Relaxed surfaces of V3Ni9Cu2 (Cmmm)

Miller indices refer to the conventional cell with roughly a = 3.5 Å, b = 25.2 Å, c = 3.5 Å. A slab's termination, or an adsorbate's site, needn't be the most stable one. Unless it was free, the lattice is the bulk crystal's, which may come from another functional.

A (010) slab (4 Cu, 18 Ni and 6 V atoms), relaxed in r2SCAN:
28
Lattice="4.9365 0 0 -0.1036 4.9354 0 0 0 25.3629" pbc="T T F"
Cu 1.208 1.234 7.281
Cu 3.624 3.702 7.281
Ni 3.676 1.234 7.422
Ni 1.156 3.702 7.422
Ni 0 0 9.09
V 2.468 0 9.13
V -0.052 2.468 9.13
Ni 2.416 2.468 9.09
Ni 1.208 1.234 10.898
Ni 3.676 1.234 10.897
Ni 1.156 3.702 10.897
Ni 3.624 3.702 10.898
Ni 2.468 0.001 12.681
V 4.936 0.001 12.681
V 2.416 2.468 12.681
Ni 4.884 2.468 12.681
Ni 1.208 1.234 14.465
Ni 3.676 1.234 14.466
Ni 1.156 3.702 14.466
Ni 3.624 3.702 14.465
V 2.468 0.001 16.233
V 4.884 2.468 16.233
Ni 4.936 0.001 16.273
Ni 2.416 2.468 16.273
Ni 3.676 1.235 17.941
Ni 1.156 3.702 17.941
Cu 1.208 1.234 18.082
Cu 3.624 3.702 18.082

A (171) slab (12 Cu, 54 Ni and 18 V atoms), relaxed in r2SCAN:
84
Lattice="4.9365 0 0 1.053 15.2678 0 0 0 24.7943" pbc="T T F"
Cu 1.238 5.141 7.223
Ni 4.962 2.941 7.332
Cu 4.945 7.298 7.264
Ni 1.171 9.509 7.312
V 3.627 9.562 7.321
Ni 1.088 13.853 7.321
Ni 1.222 0.728 7.374
Ni 3.764 0.731 7.378
V 2.511 2.896 7.397
Ni 3.729 5.107 7.353
Ni 2.471 7.326 7.392
Ni 2.318 11.668 7.361
Ni 4.854 11.665 7.352
V 3.555 13.866 7.397
V 4.898 4.281 9.273
Ni 2.416 4.369 9.344
Ni 1.166 6.5 9.347
Cu 3.649 6.545 9.339
Ni 4.828 8.736 9.304
V 1.098 10.919 9.257
V 1.061 15.229 9.293
Ni 2.472 0.002 9.368
Ni 1.216 2.158 9.384
Ni 3.685 2.159 9.383
Cu 2.367 8.721 9.37
Ni 3.568 10.912 9.364
Ni 2.309 13.087 9.381
Ni 4.778 13.082 9.38
V 2.416 1.399 11.407
Ni 4.886 1.385 11.397
Ni 1.152 3.574 11.371
Ni 3.628 3.574 11.372
V 2.364 5.71 11.397
Ni 4.832 5.758 11.356
Cu 1.103 7.939 11.359
Ni 3.576 7.913 11.403
Cu 4.786 10.109 11.375
Ni 2.315 10.156 11.375
Ni 1.054 12.296 11.4
V 3.521 12.342 11.372
Ni 2.262 14.483 11.399
Ni 4.731 14.482 11.398
Ni 1.161 0.614 13.423
Ni 3.621 0.614 13.422
Ni 2.364 2.802 13.397
V 4.833 2.789 13.388
Ni 1.104 4.972 13.395
Ni 3.571 4.974 13.396
V 4.781 7.114 13.422
Ni 2.312 7.159 13.395
Ni 1.051 9.3 13.419
Cu 3.516 9.346 13.42
Cu 2.263 11.517 13.435
Ni 4.726 11.543 13.391
V 1.002 13.746 13.397
Ni 3.47 13.697 13.438
Ni 1.097 2.03 15.411
Ni 3.564 2.028 15.411
Ni 4.777 4.185 15.426
Ni 1.056 6.368 15.413
Ni 3.524 6.373 15.415
Ni 4.734 8.544 15.43
Cu 0.999 10.735 15.424
Ni 2.2 12.955 15.447
Ni 5.886 15.086 15.45
V 2.304 4.227 15.501
V 2.267 8.536 15.537
Ni 3.474 10.72 15.491
Cu 4.653 12.911 15.455
V 3.405 15.175 15.521
V 4.738 1.292 17.397
Ni 1.091 3.46 17.42
Ni 3.486 3.457 17.416
V 4.747 5.589 17.397
Ni 1.048 7.788 17.433
Ni 3.448 7.79 17.442
Ni 0.895 12.13 17.402
Ni 4.573 14.348 17.441
Ni 2.287 1.247 17.463
Ni 2.278 5.603 17.474
Ni 2.195 9.947 17.483
V 4.676 9.894 17.473
Cu 3.357 12.158 17.53
Cu 2.128 14.315 17.571

A (151) slab (12 Cu, 54 Ni and 18 V atoms), relaxed in r2SCAN:
84
Lattice="4.9365 0 0 1.3639 14.0205 0 0 0 27.5707" pbc="T T F"
Cu 3.599 1.02 7.308
Ni 1.122 0.906 7.412
Ni 6.082 12.86 7.62
V 3.616 12.825 7.674
Ni 2.311 10.757 7.992
Ni 4.846 10.755 7.979
Ni 1.083 8.595 8.257
V 3.55 8.593 8.338
Ni 2.272 6.487 8.615
Ni 4.81 6.486 8.618
Ni 1.073 4.311 8.885
V 3.566 4.36 8.934
Cu 2.296 2.153 9.086
Ni 4.766 2.162 9.158
Ni 4.817 13.971 9.495
Cu 2.359 13.981 9.566
V 6.029 11.78 9.758
Ni 3.565 11.805 9.862
Ni 2.306 9.657 10.189
Ni 4.774 9.661 10.187
V 1.06 7.528 10.406
Ni 3.522 7.496 10.485
Ni 2.269 5.364 10.806
Ni 4.736 5.365 10.804
V 1.014 3.259 11.02
Ni 3.476 3.177 11.069
Cu 4.68 1.037 11.401
Ni 2.213 1.083 11.411
Ni 2.312 12.856 11.73
Cu 4.786 12.903 11.721
Ni 1.052 10.736 12.066
V 3.521 10.687 12.055
Ni 2.261 8.571 12.382
Ni 4.73 8.572 12.38
Ni 1.001 6.429 12.692
V 3.469 6.417 12.706
Ni 2.206 4.262 12.98
Ni 4.68 4.263 12.981
Ni 0.948 2.105 13.29
V 3.417 2.157 13.318
Cu 3.525 13.963 13.608
Ni 5.993 13.996 13.639
Ni 4.726 11.777 13.932
Cu 2.257 11.811 13.963
V 1.002 9.597 14.252
Ni 3.47 9.648 14.281
Ni 2.212 7.491 14.591
Ni 4.675 7.49 14.589
V 0.949 5.336 14.864
Ni 3.417 5.324 14.879
Ni 2.158 3.182 15.189
Ni 4.625 3.181 15.191
Ni 3.367 1.017 15.504
V 0.898 1.066 15.516
Ni 3.471 12.917 15.841
Cu 5.933 12.87 15.85
Ni 2.205 10.67 16.16
Cu 4.675 10.716 16.17
Ni 0.943 8.576 16.502
V 3.404 8.494 16.551
Ni 2.15 6.389 16.765
Ni 4.619 6.388 16.766
Ni 0.897 4.257 17.085
V 3.359 4.226 17.165
Ni 2.113 2.096 17.382
Ni 4.581 2.092 17.384
Ni 2.217 13.968 17.709
V 4.69 13.994 17.812
Cu 3.424 11.793 18.005
Ni 5.902 11.803 18.076
Ni 4.59 9.591 18.413
Cu 2.122 9.6 18.485
V 0.852 7.394 18.637
Ni 3.346 7.442 18.686
Ni 2.147 5.266 18.956
Ni 4.546 5.267 18.952
V 0.869 3.16 19.233
Ni 3.336 3.158 19.314
Ni 2.108 0.996 19.579
Ni 4.51 0.998 19.591
V 2.167 12.949 19.897
Ni 4.638 12.914 19.951
Ni 3.297 10.847 20.158
Cu 5.756 10.733 20.263
